Relaxed surfaces of Ag2MgSn (Fm-3m)

Miller indices refer to the conventional cell with roughly a = 6.8 Å. A slab's termination, or an adsorbate's site, needn't be the most stable one. Unless it was free, the lattice is the bulk crystal's, which may come from another functional.

A (111) slab (16 Ag, 8 Mg and 8 Sn atoms), relaxed in r2SCAN with the first 14 atoms held:
32
Lattice="4.7935 0 0 0 8.3026 0 0 0 30.0556" pbc="T T F"
Ag 2.397 1.384 12.092
Ag 0 5.535 12.092
Mg 0 0 13.071
Mg 2.397 4.151 13.071
Ag 0 2.768 14.049
Ag 2.397 6.919 14.049
Sn 2.397 1.384 15.028
Sn 0 5.535 15.028
Ag 0 0 16.006
Ag 2.397 4.151 16.006
Mg 0 2.768 16.985
Mg 2.397 6.919 16.985
Ag 2.397 1.384 17.963
Ag 0 5.535 17.963
Sn 0 7.956 7.298
Ag 2.397 6.525 8.141
Ag 0 2.355 8.425
Mg 2.397 0.951 8.728
Mg 0 5.348 9.026
Ag 2.397 3.786 9.36
Ag 0 8.273 10.273
Sn 2.397 6.783 11.071
Sn 0 2.839 11.169
Sn 2.397 4.08 18.887
Sn 0 0.135 18.985
Ag 2.397 6.948 19.782
Ag 0 3.133 20.695
Mg 2.397 1.571 21.03
Mg 0 5.968 21.328
Ag 2.397 4.564 21.63
Ag 0 0.394 21.914
Sn 2.397 7.266 22.758

A (111) slab (8 Ag, 4 Mg and 4 Sn atoms), relaxed in r2SCAN with the first 6 atoms held:
16
Lattice="4.7935 0 0 -2.3968 4.1513 0 0 0 29.0771" pbc="T T F"
Ag 2.397 1.384 12.092
Mg 0 0 13.071
Ag 0 2.768 14.049
Sn 2.397 1.384 15.028
Ag 0 0 16.006
Mg 0 2.768 16.985
Sn 0 0 7.205
Ag 0 2.768 8.119
Mg 2.397 1.384 8.744
Ag 0 0 10.104
Sn 0 2.768 11.104
Ag 2.397 1.384 17.999
Sn 0 0 18.857
Mg 2.397 1.384 20.837
Ag 0 0 21.661
Ag 0 2.768 21.851

A (110) slab (14 Ag, 7 Mg and 7 Sn atoms), relaxed in r2SCAN with the first 12 atoms held:
28
Lattice="4.7935 0 0 0 6.7791 0 0 0 28.7806" pbc="T T F"
Sn 0 0 11.994
Ag 2.397 1.695 11.994
Mg 0 3.39 11.994
Ag 2.397 5.084 11.994
Mg 2.397 0 14.39
Ag 0 1.695 14.39
Sn 2.397 3.39 14.39
Ag 0 5.084 14.39
Sn 0 0 16.787
Ag 2.397 1.695 16.787
Mg 0 3.39 16.787
Ag 2.397 5.084 16.787
Sn 0 0 6.987
Mg 0 3.39 7.11
Ag 2.397 1.774 7.198
Ag 2.397 5.005 7.198
Mg 2.397 0 9.467
Ag 0 1.604 9.524
Ag 0 5.175 9.524
Sn 2.397 3.39 9.64
Sn 2.397 3.39 19.141
Mg 2.397 0 19.313
Ag 0 1.604 19.256
Ag 0 5.175 19.256
Ag 2.397 1.774 21.582
Ag 2.397 5.005 21.582
Mg 0 3.39 21.67
Sn 0 0 21.794

A (211) slab (16 Ag, 8 Mg and 8 Sn atoms), relaxed in r2SCAN with the first 16 atoms held:
32
Lattice="4.7935 0 0 0 11.7417 0 0 0 24.0864" pbc="T T F"
Ag 2.397 0.978 9.968
Sn 2.397 3.914 9.968
Ag 2.397 6.849 9.968
Mg 2.397 9.785 9.968
Sn 0 0 11.351
Ag 0 2.935 11.351
Mg 0 5.871 11.351
Ag 0 8.806 11.351
Mg 2.397 1.957 12.735
Ag 2.397 4.892 12.735
Sn 2.397 7.828 12.735
Ag 2.397 10.763 12.735
Ag 0 0.978 14.119
Sn 0 3.914 14.119
Ag 0 6.849 14.119
Mg 0 9.785 14.119
Sn 2.397 11.377 7.234
Mg 2.397 5.412 7.305
Ag 2.397 2.516 7.485
Ag 2.397 8.441 7.534
Ag 0 4.032 7.91
Ag 0 9.948 7.893
Mg 0 1.135 8.222
Sn 0 7.037 8.169
Sn 2.397 0.791 15.917
Mg 2.397 6.693 15.864
Ag 2.397 3.795 16.177
Ag 2.397 9.621 16.193
Ag 0 5.312 16.602
Ag 0 11.129 16.553
Mg 0 2.415 16.782
Sn 0 8.193 16.852

A (311) slab (28 Ag, 14 Mg and 14 Sn atoms), relaxed in r2SCAN with the first 22 atoms held:
56
Lattice="4.7935 0 0 0 15.8983 0 0 0 28.7078" pbc="T T F"
Ag 0 5.781 11.799
Ag 2.397 13.73 11.799
Mg 0 2.891 12.31
Mg 2.397 10.84 12.31
Ag 0 0 12.821
Ag 2.397 7.949 12.821
Sn 2.397 5.059 13.332
Sn 0 13.008 13.332
Ag 2.397 2.168 13.843
Ag 0 10.117 13.843
Mg 0 7.227 14.354
Mg 2.397 15.176 14.354
Ag 0 4.336 14.865
Ag 2.397 12.285 14.865
Sn 0 1.445 15.376
Sn 2.397 9.394 15.376
Ag 2.397 6.504 15.887
Ag 0 14.453 15.887
Mg 2.397 3.613 16.398
Mg 0 11.562 16.398
Ag 2.397 0.723 16.909
Ag 0 8.672 16.909
Sn 0 15.499 7.303
Ag 2.397 5.566 8.109
Ag 2.397 14.1 8.075
Ag 0 12.726 8.218
Mg 2.397 0.968 8.264
Ag 2.397 8.476 8.272
Mg 0 9.839 8.421
Ag 0 7.108 8.755
Sn 2.397 11.392 9.03
Sn 0 4.379 9.21
Ag 0 1.542 9.628
Ag 2.397 3.216 10.063
Mg 0 14.635 10.219
Mg 2.397 6.643 10.476
Ag 0 11.602 10.888
Sn 0 8.669 11.322
Sn 2.397 0.688 11.378
Sn 2.397 13.765 17.329
Sn 0 5.784 17.386
Ag 0 2.851 17.819
Mg 2.397 7.81 18.232
Mg 0 15.716 18.489
Ag 2.397 11.237 18.645
Ag 0 12.911 19.08
Sn 0 10.074 19.498
Sn 2.397 3.061 19.678
Ag 0 7.345 19.953
Mg 0 4.614 20.287
Ag 2.397 5.977 20.435
Mg 2.397 13.485 20.444
Ag 0 1.727 20.49
Ag 2.397 0.353 20.633
Ag 2.397 8.887 20.599
Sn 0 14.853 21.405

A (331) slab (28 Ag, 14 Mg and 14 Sn atoms), relaxed in r2SCAN with the first 22 atoms held:
56
Lattice="9.587 0 0 2.3968 10.4472 0 0 0 25.2866" pbc="T T F"
Ag 2.397 6.048 10.699
Ag 7.19 6.048 10.699
Mg 4.794 4.399 11.088
Mg 9.587 4.399 11.088
Ag 2.397 2.749 11.477
Ag 7.19 2.749 11.477
Sn 4.794 1.1 11.866
Sn 9.587 1.1 11.866
Ag 4.794 9.897 12.254
Ag 9.587 9.897 12.254
Mg 2.397 8.248 12.643
Mg 7.19 8.248 12.643
Ag 4.794 6.598 13.032
Ag 9.587 6.598 13.032
Sn 2.397 4.949 13.421
Sn 7.19 4.949 13.421
Ag 4.794 3.299 13.81
Ag 9.587 3.299 13.81
Mg 2.397 1.65 14.199
Mg 7.19 1.65 14.199
Ag 0 0 14.587
Ag 4.794 0 14.587
Sn 2.512 10.277 7.24
Ag 4.848 8.671 7.756
Ag 9.773 8.662 7.788
Mg 2.512 7.12 7.911
Mg 7.311 7.161 7.938
Ag 7.307 10.003 8.339
Ag 4.916 5.622 8.41
Ag 9.717 5.574 8.426
Ag 9.715 2.464 8.645
Sn 2.565 3.921 8.682
Sn 7.258 3.944 8.678
Mg 7.418 0.774 9.122
Mg 2.38 0.705 9.217
Ag 4.909 2.263 9.189
Ag 2.401 9.298 10.012
Sn 9.507 7.73 10.413
Sn 4.887 7.758 10.412
Sn 4.7 8.738 14.875
Sn 9.668 8.766 14.874
Ag 7.186 7.198 15.275
Ag 2.281 3.786 16.097
Mg 4.81 5.344 16.07
Mg 9.359 5.275 16.165
Sn 4.625 2.128 16.605
Sn 9.519 2.105 16.608
Ag 7.062 3.584 16.641
Ag 2.275 0.426 16.877
Ag 7.061 0.475 16.86
Ag 2.28 6.492 16.948
Mg 2.276 9.335 17.349
Mg 7.075 9.376 17.375
Ag 4.739 7.825 17.531
Ag 9.401 7.833 17.498
Sn 7.075 6.219 18.047
